Relaxed crystal structures

LiFeAs2O7 (P21), relaxed in r2SCAN+U:
{"group": "P2_1", "cell": {"a": 5.007, "b": 8.225, "c": 7.337, "beta": 110.43}, "sites": [["Li", "2a", 0.8413, 0.385, 0.8443], ["Fe", "2a", 0.2253, 0.2443, 0.237], ["As", "2a", 0.8131, 0.458, 0.4241], ["As", "2a", 0.5907, 0.0696, 0.9804], ["O", "2a", 0.3753, 0.0616, 0.109], ["O", "2a", 0.8188, 0.225, 0.0309], ["O", "2a", 0.8845, 0.5444, 0.6425], ["O", "2a", 0.7525, 0.8909, 0.983], ["O", "2a", 0.6167, 0.2906, 0.4076], ["O", "2a", 0.1071, 0.4196, 0.3752], ["O", "2a", 0.3798, 0.11, 0.7371]]}

FeInGe2O7 (C2), relaxed in r2SCAN+U:
{"group": "C2", "cell": {"a": 6.537, "b": 8.601, "c": 4.886, "beta": 102.31}, "sites": [["In", "2a", 0, 0.705, 0], ["Fe", "2a", 0, 0.3188, 0], ["Ge", "4c", 0.2323, 0.0028, 0.4076], ["O", "2b", 0, 0.9479, 0.5], ["O", "4c", 0.4102, 0.0081, 0.7321], ["O", "4c", 0.2142, 0.1749, 0.2144], ["O", "4c", 0.2571, 0.8397, 0.1984]]}

FeScGe2O7 (C2), relaxed in r2SCAN+U:
{"group": "C2", "cell": {"a": 6.448, "b": 8.562, "c": 4.879, "beta": 102.11}, "sites": [["Sc", "2a", 0, 0.705, 0], ["Fe", "2a", 0, 0.322, 0], ["Ge", "4c", 0.2358, 0.0062, 0.4051], ["O", "2b", 0, 0.9546, 0.5], ["O", "4c", 0.4126, 0.0148, 0.7325], ["O", "4c", 0.2202, 0.1782, 0.2091], ["O", "4c", 0.2536, 0.8408, 0.1969]]}

KFeAs2O7 (P21), relaxed in r2SCAN+U:
{"group": "P2_1", "cell": {"a": 5.058, "b": 8.229, "c": 7.628, "beta": 104.79}, "sites": [["K", "2a", 0.8676, 0.225, 0.746], ["Fe", "2a", 0.2191, 0.18, 0.2401], ["As", "2a", 0.7627, 0.4228, 0.3735], ["As", "2a", 0.602, -0.0132, 1.0148], ["O", "2a", 0.3902, -0.0163, 0.1499], ["O", "2a", 0.8546, 0.1213, 0.0726], ["O", "2a", 0.8448, 0.5374, 0.5602], ["O", "2a", 0.7062, 0.7999, 0.9785], ["O", "2a", 0.5781, 0.2597, 0.3966], ["O", "2a", 0.0496, 0.3825, 0.3114], ["O", "2a", 0.4256, 0.0558, 0.7937]]}

MnFeP2O7 (P1), relaxed in r2SCAN+U:
{"group": "P1", "cell": {"a": 4.518, "b": 5.345, "c": 5.463, "alpha": 104.27, "beta": 97.5, "gamma": 98.3}, "sites": [["Mn", "1a", 0, 0, 0], ["Fe", "1a", 0.0197, 0.3749, 0.6103], ["P", "1a", 0.419, 0.9051, 0.512], ["P", "1a", 0.6017, 0.4723, 0.0817], ["O", "1a", 0.2275, 0.0695, 0.3886], ["O", "1a", 0.239, 0.7494, 0.6599], ["O", "1a", 0.2995, 0.3093, 0.9309], ["O", "1a", 0.512, 0.71, 0.2785], ["O", "1a", 0.72, 0.0622, 0.6725], ["O", "1a", 0.7803, 0.3194, 0.2289], ["O", "1a", 0.7901, 0.6041, 0.9206]]}

MnFeP2O7 (Pc), relaxed in r2SCAN+U:
{"group": "Pn", "cell": {"a": 12.38, "b": 5.52, "c": 5.542, "beta": 87.44}, "sites": [["Fe", "2a", 0.248, 0.7058, 0.1], ["Mn", "2a", 0.7427, 0.6737, 0.138], ["P", "2a", 0.3778, 0.2026, 0.1204], ["P", "2a", 0.6179, 0.2197, 0.1216], ["O", "2a", 0.4992, 0.2709, 0.0366], ["O", "2a", 0.3585, 0.9455, 0.037], ["O", "2a", 0.6376, 0.9521, 0.1225], ["O", "2a", 0.3623, 0.2447, 0.3872], ["O", "2a", 0.6331, 0.3513, 0.3588], ["O", "2a", 0.3111, 0.3805, 0.9719], ["O", "2a", 0.6894, 0.3609, 0.9326]]}

FeHAs2O7 (P1), relaxed in r2SCAN+U:
{"group": "P1", "cell": {"a": 5.26, "b": 5.36, "c": 4.854, "alpha": 80.45, "beta": 100.01, "gamma": 81.99}, "sites": [["H", "1a", 0.925, 0.565, 0.2], ["Fe", "1a", 0.3611, 0.3266, -0.0105], ["As", "1a", 0.1963, 0.7991, 0.4338], ["As", "1a", 0.7818, 0.2018, 0.5963], ["O", "1a", 0.8963, 0.9026, 0.5158], ["O", "1a", 0.4026, 0.6344, 0.7243], ["O", "1a", 0.6447, 0.4, 0.2824], ["O", "1a", 0.3122, 0.0394, 0.272], ["O", "1a", 0.034, 0.3269, 0.7346], ["O", "1a", 0.0977, 0.6127, 0.1836], ["O", "1a", 0.5974, 0.1112, 0.8274]]}

FeGa2O3(PO4) (Cm), relaxed in r2SCAN+U:
{"group": "Cm", "cell": {"a": 6.405, "b": 7.88, "c": 5.205, "beta": 109.08}, "sites": [["Fe", "2a", 0.532, 0, 0.152], ["Ga", "4b", 0.3438, 0.1959, 0.5491], ["P", "2a", -0.0027, 0, 0.0059], ["O", "2a", 0.2306, 0, 0.2331], ["O", "2a", 0.8285, 0, 0.1548], ["O", "4b", 0.9877, 0.1613, 0.8431], ["O", "2a", 0.3808, 0, 0.764], ["O", "4b", 0.5761, 0.1925, 0.4009]]}

FeAl2O3(AsO4) (Cm), relaxed in r2SCAN+U:
{"group": "Cm", "cell": {"a": 6.447, "b": 7.785, "c": 5.194, "beta": 110.03}, "sites": [["Fe", "2a", 0.532, 0, 0.155], ["Al", "4b", 0.3514, 0.1908, 0.5432], ["As", "2a", 0.9946, 0, 0.0063], ["O", "2a", 0.251, 0, 0.2587], ["O", "2a", 0.8306, 0, 0.1914], ["O", "4b", 0.9915, 0.1797, 0.8376], ["O", "2a", 0.384, 0, 0.7595], ["O", "4b", 0.5847, 0.1986, 0.4121]]}

NaFeAs2O7 (P21), relaxed in r2SCAN+U:
{"group": "P2_1", "cell": {"a": 5.007, "b": 8.164, "c": 7.479, "beta": 109.52}, "sites": [["Na", "2a", 0.7827, 0.235, 0.7612], ["Fe", "2a", 0.226, 0.1608, 0.2358], ["As", "2a", 0.802, 0.3911, 0.3988], ["As", "2a", 0.6037, 0.9722, 1.0076], ["O", "2a", 0.3902, 0.9666, 0.1365], ["O", "2a", 0.8348, 0.1261, 0.0534], ["O", "2a", 0.8756, 0.4886, 0.6055], ["O", "2a", 0.7412, 0.7885, 0.9931], ["O", "2a", 0.6158, 0.2221, 0.4079], ["O", "2a", 0.0935, 0.3576, 0.344], ["O", "2a", 0.4067, 0.0299, 0.7698]]}
